Relaxed point defects in Th4CuAl7 (P-6m2)

Each is one defect in a periodic cell, named by the atoms that it adds and removes. Nearby atoms may have rearranged, and its site needn't be the most stable one. Unless it was free, the lattice is the bulk crystal's, which may come from another functional.

One interstitial H atom (Al14Cu2HTh8), relaxed in r2SCAN with the lattice free:
25
Lattice="0 0 -8.4088 -4.3649 -7.5602 0 -4.3649 7.5602 0" pbc="T T T"
Th -4.364 -2.48 -8.387
Th -6.597 1.271 -8.382
Th -2.131 1.271 -8.382
Th -4.364 5.139 -8.382
H -4.364 -7.52 -8.1
Cu -4.364 -7.52 -6.348
Al -6.528 -3.729 -6.289
Al -2.2 -3.729 -6.289
Al -4.364 0.02 -6.289
Al -4.364 2.561 -6.317
Al -4.364 -5.076 -6.238
Al -6.612 -1.181 -6.238
Al -2.116 -1.181 -6.238
Th -4.364 -2.48 -4.176
Th -6.547 1.3 -4.185
Th -2.181 1.3 -4.185
Th -4.364 5.081 -4.185
Cu -4.364 -7.52 -2.136
Al -4.364 -5.091 -2.104
Al -6.529 -3.73 -2.075
Al -2.198 -3.73 -2.075
Al -6.625 -1.174 -2.104
Al -2.103 -1.174 -2.104
Al -4.364 0.021 -2.075
Al -4.364 2.561 -2.061
